Relaxed structures: Fm-3m Pd(100) on Fdd2 Y3Ge5(011)

8 cells of Pd(100) on 1 of Y3Ge5(011), with [011] along [100]; the film is strained by +4.2% and +0.1% in the plane and −3.4% along its normal. The learned potential PET-MAD placed the film on the substrate, for up to three pairs of terminations. DFT then relaxed up to 6 Å on each side of the interface, with the rest of the substrate held and the rest of the film rigid, and the same atoms of each slab alone.

The interface (Ge30Pd48Y18), relaxed in r2SCAN+rVV10:
96
Lattice="5.7444 0 0 0 11.0352 0 0 0 40.32" pbc="T T F"
Y 4.387 3.045 7.404
Y 5.662 8.565 7.411
Ge 1.548 2.397 7.609
Ge 2.759 7.914 7.621
Ge 5.679 0.406 7.733
Ge 4.374 5.92 7.717
Y 1.504 5.318 8.754
Y 2.801 10.834 8.754
Ge 2.805 2.783 9.837
Ge 1.498 8.301 9.84
Ge 4.571 4.728 9.999
Ge 5.473 10.251 10.012
Y 0.069 2.055 10.617
Y 4.238 7.568 10.612
Ge 3.263 0.849 11.459
Ge 1.051 6.369 11.462
Y 2.872 4.246 12.458
Y 1.436 9.763 12.458
Ge 0 3.758 13.075
Ge 4.308 9.275 13.075
Ge 1.441 1.669 13.276
Ge 2.867 7.186 13.276
Y 4.387 1.061 14.172
Y 5.665 6.579 14.172
Ge 4.303 4.043 15.154
Ge 0.005 9.56 15.154
Ge 1.782 0.442 15.465
Ge 2.526 5.96 15.465
Y 1.357 3.311 15.952
Y 2.951 8.829 15.952
Ge 3.962 2.195 16.852
Ge 0.346 7.713 16.852
Y 4.248 5.455 17.808
Y 0.06 10.973 17.809
Ge 1.346 4.979 18.536
Ge 2.961 10.497 18.538
Ge 5.682 2.809 18.69
Ge 4.371 8.328 18.69
Y 2.712 2.258 19.528
Y 1.597 7.776 19.526
Ge 2.775 4.986 20.677
Ge 1.532 10.503 20.68
Y 5.647 4.377 21.241
Y 4.406 9.893 21.243
Ge 0.8 1.619 21.963
Ge 3.515 7.132 21.964
Ge 3.819 1.728 22.12
Ge 0.497 7.245 22.12
Pd 2.275 0.187 23.33
Pd 2.039 5.706 23.335
Pd 2.218 3.043 23.417
Pd 2.099 8.56 23.417
Pd 5.161 0.256 23.584
Pd 4.899 5.773 23.585
Pd 5.125 3.068 23.662
Pd 4.935 8.585 23.662
Pd 3.586 1.634 25.446
Pd 0.729 7.151 25.447
Pd 0.832 1.642 25.472
Pd 0.764 4.43 25.472
Pd 3.542 4.404 25.465
Pd 3.484 7.16 25.473
Pd 0.773 9.922 25.463
Pd 3.55 9.948 25.471
Pd 5.045 0.274 27.331
Pd 5.039 3.023 27.329
Pd 5.015 5.792 27.332
Pd 5.021 8.541 27.329
Pd 2.166 0.27 27.383
Pd 2.171 3.026 27.38
Pd 2.149 5.787 27.383
Pd 2.144 8.544 27.38
Pd 0.722 1.647 29.22
Pd 3.594 1.647 29.22
Pd 0.722 4.405 29.22
Pd 3.594 4.405 29.22
Pd 0.722 7.164 29.22
Pd 3.594 7.164 29.22
Pd 0.722 9.923 29.22
Pd 3.594 9.923 29.22
Pd 2.158 0.267 31.082
Pd 5.03 0.267 31.082
Pd 2.158 3.026 31.082
Pd 5.03 3.026 31.082
Pd 2.158 5.784 31.082
Pd 5.03 5.784 31.082
Pd 2.158 8.543 31.082
Pd 5.03 8.543 31.082
Pd 0.723 1.647 32.934
Pd 3.595 1.647 32.934
Pd 0.723 4.406 32.934
Pd 3.595 4.406 32.934
Pd 0.723 7.165 32.934
Pd 3.595 7.165 32.934
Pd 0.723 9.923 32.934
Pd 3.595 9.923 32.934

The strained slab of Fm-3m Pd(100) alone (Pd48), relaxed in r2SCAN+rVV10:
48
Lattice="5.7444 0 0 0 11.0352 0 0 0 22.4" pbc="T T F"
Pd 2.155 0.276 6.554
Pd 5.029 0.275 6.555
Pd 2.159 3.037 6.554
Pd 5.03 3.033 6.555
Pd 2.16 5.795 6.552
Pd 5.03 5.793 6.553
Pd 2.159 8.551 6.554
Pd 5.032 8.553 6.555
Pd 0.72 1.654 8.407
Pd 3.591 1.652 8.407
Pd 0.72 4.415 8.406
Pd 3.593 4.413 8.407
Pd 0.72 7.17 8.408
Pd 3.593 7.171 8.407
Pd 0.72 9.929 8.407
Pd 3.591 9.93 8.407
Pd 2.154 0.274 10.27
Pd 5.027 0.272 10.27
Pd 2.155 3.033 10.269
Pd 5.027 3.031 10.269
Pd 2.155 5.791 10.269
Pd 5.027 5.79 10.27
Pd 2.155 8.55 10.27
Pd 5.027 8.549 10.27
Pd 0.719 1.651 12.133
Pd 3.592 1.651 12.133
Pd 0.719 4.41 12.133
Pd 3.592 4.41 12.133
Pd 0.719 7.169 12.133
Pd 3.592 7.169 12.133
Pd 0.719 9.928 12.133
Pd 3.592 9.928 12.133
Pd 2.156 0.272 13.995
Pd 5.028 0.272 13.995
Pd 2.156 3.03 13.995
Pd 5.028 3.03 13.995
Pd 2.156 5.789 13.995
Pd 5.028 5.789 13.995
Pd 2.156 8.548 13.995
Pd 5.028 8.548 13.995
Pd 0.721 1.652 15.848
Pd 3.593 1.652 15.848
Pd 0.721 4.41 15.848
Pd 3.593 4.41 15.848
Pd 0.721 7.169 15.848
Pd 3.593 7.169 15.848
Pd 0.721 9.928 15.848
Pd 3.593 9.928 15.848

The interface (Ge30Pd48Y18), relaxed in r2SCAN+rVV10:
96
Lattice="5.7444 0 0 0 11.0352 0 0 0 40.32" pbc="T T F"
Ge 4.415 0.199 7.115
Ge 5.626 5.717 7.109
Y 4.489 3.05 8.236
Y 5.559 8.567 8.238
Ge 1.609 2.432 8.753
Ge 2.696 7.954 8.76
Ge 0.122 0.423 8.985
Ge 4.18 5.94 8.982
Y 1.422 5.293 9.829
Y 2.883 10.812 9.829
Ge 2.902 2.794 10.874
Ge 1.398 8.312 10.876
Ge 4.626 4.711 11.193
Ge 5.42 10.233 11.2
Y 0.109 2.056 11.681
Y 4.196 7.572 11.675
Ge 3.219 0.924 12.552
Ge 1.09 6.442 12.552
Y 2.872 4.246 13.527
Y 1.436 9.763 13.527
Ge 0 3.758 14.144
Ge 4.308 9.275 14.144
Ge 1.441 1.669 14.345
Ge 2.867 7.186 14.345
Y 4.387 1.061 15.241
Y 5.665 6.579 15.241
Ge 4.303 4.043 16.223
Ge 0.005 9.56 16.223
Ge 1.782 0.442 16.534
Ge 2.526 5.96 16.534
Y 1.357 3.311 17.02
Y 2.951 8.829 17.02
Ge 3.887 2.22 17.989
Ge 0.422 7.735 17.99
Y 5.726 0.02 18.684
Y 4.325 5.536 18.685
Ge 1.615 5.139 19.752
Ge 2.689 10.657 19.757
Ge 5.539 2.89 19.85
Ge 4.516 8.407 19.85
Y 2.511 2.373 20.915
Y 1.802 7.889 20.915
Y 5.071 5.151 21.779
Y 4.989 10.668 21.778
Ge 2.166 5.114 22.296
Ge 2.15 10.632 22.3
Ge 5.121 2.381 22.424
Ge 4.938 7.899 22.424
Pd 0.807 1.013 23.804
Pd 3.575 1.012 23.822
Pd 3.569 3.731 23.792
Pd 0.741 6.529 23.821
Pd 3.508 6.531 23.804
Pd 0.745 9.248 23.792
Pd 0.778 3.765 23.853
Pd 3.538 9.282 23.855
Pd 2.173 2.379 25.832
Pd 5.038 2.377 25.754
Pd 2.163 5.14 25.781
Pd 5.016 5.14 25.766
Pd 2.142 7.897 25.831
Pd 5.022 7.894 25.754
Pd 2.152 10.657 25.782
Pd 5.044 10.658 25.767
Pd 0.716 1 27.672
Pd 3.608 0.995 27.672
Pd 0.715 3.764 27.668
Pd 3.606 3.763 27.672
Pd 0.707 6.512 27.672
Pd 3.599 6.518 27.672
Pd 0.71 9.281 27.672
Pd 3.6 9.281 27.668
Pd 2.158 2.381 29.537
Pd 5.03 2.381 29.537
Pd 2.158 5.14 29.537
Pd 5.03 5.14 29.537
Pd 2.158 7.898 29.537
Pd 5.03 7.898 29.537
Pd 2.158 10.657 29.537
Pd 5.03 10.657 29.537
Pd 0.722 1.001 31.399
Pd 3.594 1.001 31.399
Pd 0.722 3.76 31.399
Pd 3.594 3.76 31.399
Pd 0.722 6.519 31.399
Pd 3.594 6.519 31.399
Pd 0.722 9.277 31.399
Pd 3.594 9.277 31.399
Pd 2.159 2.381 33.252
Pd 5.031 2.381 33.252
Pd 2.159 5.14 33.252
Pd 5.031 5.14 33.252
Pd 2.159 7.899 33.252
Pd 5.031 7.899 33.252
Pd 2.159 10.658 33.252
Pd 5.031 10.658 33.252
